Relaxed structures: amorphous Sn38Zn36In26 oxide

A learned potential made each cell by melting and quenching, and DFT then relaxed it at 0 K.

A cell of the glass, with its volume free (In10O59Sn15Zn14), relaxed in r2SCAN+rVV10:
98
Lattice="10.6973 0 0 0 10.6973 0 0 0 10.6973" pbc="T T T"
O 2.21 2.36 0.103
Sn 2.612 6.194 0.092
O 0.802 5.28 0.249
Sn 3.683 0.928 0.321
Zn 5.477 5.394 0.446
O 3.728 4.563 0.565
Zn 6.601 8.784 0.727
O 6.912 6.688 0.76
Zn 1.505 9.038 0.764
O 3.443 9.639 0.764
O 5.491 1.512 0.973
O 6.889 3.8 1.326
In 9.22 10.492 1.262
O 9.333 6.438 1.669
Zn 2.998 3.332 1.937
O 2.635 7.15 1.924
Zn 10.658 4.974 1.996
O 0.009 1.38 2.092
O 2.914 1.187 2.286
O 5.779 9.205 2.35
O 0.52 9.275 2.331
Sn 7.576 5.481 2.426
O 7.901 1.108 2.548
Zn 3.988 8.654 2.538
Sn 6.294 2.324 2.635
O 8.543 9.139 2.715
O 1.705 4.596 2.836
O 9.194 4.083 2.978
O 5.687 5.513 3.01
Zn 9.905 7.899 3.127
Sn 1.335 0.197 3.252
O 4.486 3.061 3.325
In 9.415 1.882 3.73
Sn 2.339 6.414 3.836
In 7.017 9.853 3.867
O 2.935 9.766 3.952
O 5.837 0.894 4.202
O 8.034 6.305 4.238
O 0.353 6.699 4.164
O 4.072 7.425 4.219
In 3.827 1.23 4.421
Zn 1.554 3.559 4.448
O 10.467 0.1 4.514
O 7.156 3.278 4.56
O 1.848 1.715 4.706
In 5.063 4.576 4.778
In 8.933 4.556 5.094
O 10.398 3.114 5.229
O 2.918 4.868 5.152
O 8.127 0.571 5.325
O 8.964 8.282 5.67
Sn 3.681 8.746 5.721
O 6.217 8.835 5.699
Sn 6.711 1.839 6.006
Sn 7.278 7.043 6.013
O 2.23 7.356 6.048
O 4.846 2.6 6.138
O 3.579 0.003 6.221
Sn 9.604 10.178 6.209
In 0.062 7.218 6.268
O 5.632 5.835 6.353
O 8.488 5.579 6.795
Zn 2.511 5.559 6.941
In 0.663 2.434 6.986
O 0.473 5.287 6.988
O 0.352 9.08 7.141
O 7.843 2.704 7.428
O 5.967 0.565 7.482
O 10.256 0.86 7.546
O 2.57 2.68 7.596
O 4.44 8.427 7.629
Sn 4.033 1.312 7.681
Sn 6.441 9.349 7.892
O 8.365 10.004 7.961
O 7.05 7.437 8.085
Zn 7.7 4.472 8.244
Zn 5.396 6.238 8.328
Zn 8.585 1.337 8.584
O 0.095 3.169 8.907
O 2.364 5.307 8.85
Sn 0.144 5.168 9.007
In 10.19 9.282 9.028
O 3.222 0.047 9.126
O 10.158 7.163 9.089
O 6.075 4.65 9.299
O 4.554 2.246 9.413
Zn 3.026 3.539 9.41
Sn 3.796 8.826 9.544
O 8.907 4.98 9.734
O 5.74 9.47 9.791
O 1.965 7.964 9.91
O 4.425 6.913 10.016
Zn 6.15 2.929 10.315
Sn 8.671 6.845 10.448
O 8.852 1.358 10.467
O 0.334 10.404 10.512
In 0.205 1.862 10.574
O 8.541 8.861 10.585

A cell of the glass, with its volume free (In10O59Sn15Zn14), relaxed in r2SCAN+rVV10:
98
Lattice="10.747 0 0 0 10.747 0 0 0 10.747" pbc="T T T"
O 5.509 5.313 0.143
O 2.134 4.824 0.232
Sn 9.029 6.914 0.174
O 9.145 3.073 0.338
Sn 7.236 4.246 0.277
O 3.852 8.027 0.501
In 9.994 10.029 0.527
Sn 7.735 1.404 0.672
Zn 6.37 9.35 0.651
Zn 4.327 0.844 0.954
O 8.201 5.622 1.441
O 1.287 1.95 1.512
Sn 2.376 8.968 1.605
O 6.139 0.726 1.741
O 1.17 7.309 1.699
O 9.009 8.218 1.761
Zn 4.824 6.972 1.923
O 9.21 0.966 1.997
O 7.148 3.175 1.97
Sn 1.938 5.479 2.021
O 0.585 9.863 2.098
O 0.034 4.675 2.205
Sn 10.267 2.714 2.285
O 6 8.52 2.359
O 3.391 10.624 2.388
O 3.861 2.384 2.508
O 3.979 5.375 2.555
Sn 5.757 2.337 3.019
Zn 10.54 8.318 2.955
O 3.354 8.15 3.227
Sn 2.278 1.327 3.447
In 9.217 5.579 3.382
Zn 7.647 8.33 3.426
In 4.753 9.636 3.826
O 0.42 1.967 3.936
O 9.004 3.546 3.928
O 1.848 5.564 4.062
Zn 10.296 0.159 4.217
O 7.604 6.513 4.337
O 6.093 0.98 4.422
O 10.571 7.106 4.426
Zn 2.005 7.528 4.424
O 8.992 9.417 4.527
O 1.425 10.337 4.505
In 3.7 4.775 4.606
O 5.528 3.549 4.702
O 2.993 2.694 5.013
O 6.296 9.079 5.089
Zn 6.668 5.035 5.239
O 3.773 0.159 5.279
O 9.226 1.086 5.707
Zn 0.664 5.747 5.805
O 4.955 6.184 5.759
In 7.472 10.637 5.802
Sn 4.786 1.828 5.863
Sn 9.287 3.059 5.922
Zn 6.424 7.479 6.017
Zn 9.915 8.371 5.971
O 2.761 8.178 6.063
O 0.205 3.98 6.307
Sn 2.178 10.156 6.422
O 7.959 4.414 6.485
O 2.489 5.2 6.556
O 1.189 1.16 6.965
In 2.003 3.089 6.996
O 6.205 1.05 7.076
O 10.28 6.785 7.086
O 0.357 9.48 7.135
Sn 3.545 6.721 7.291
O 4.045 2.605 7.546
O 8.509 10.063 7.55
Zn 8.723 5.801 7.603
Sn 10.154 0.51 7.739
O 7.346 7.215 7.657
O 9.437 2.446 7.963
O 3.357 10.462 8.062
O 4.914 7.947 8.326
O 4.551 5.318 8.456
Zn 0.442 7.413 8.717
In 5.138 1.229 8.844
O 2.337 7.537 8.75
Zn 8.027 8.922 8.925
O 1.504 3.141 9.068
Sn 6.087 6.46 9.156
In 10.305 3.756 9.408
O 7.764 5.244 9.363
Sn 3.58 9.039 9.469
O 10.591 0.616 9.731
O 10.308 5.803 9.788
O 9.86 8.417 9.824
In 3.756 4.183 10.037
O 6.608 2.462 10.102
O 5.095 10.308 10.184
In 1.738 1.394 10.261
O 3.782 2.075 10.294
O 7.155 7.763 10.324
O 2.197 10.052 10.611
O 7.971 10.357 10.596
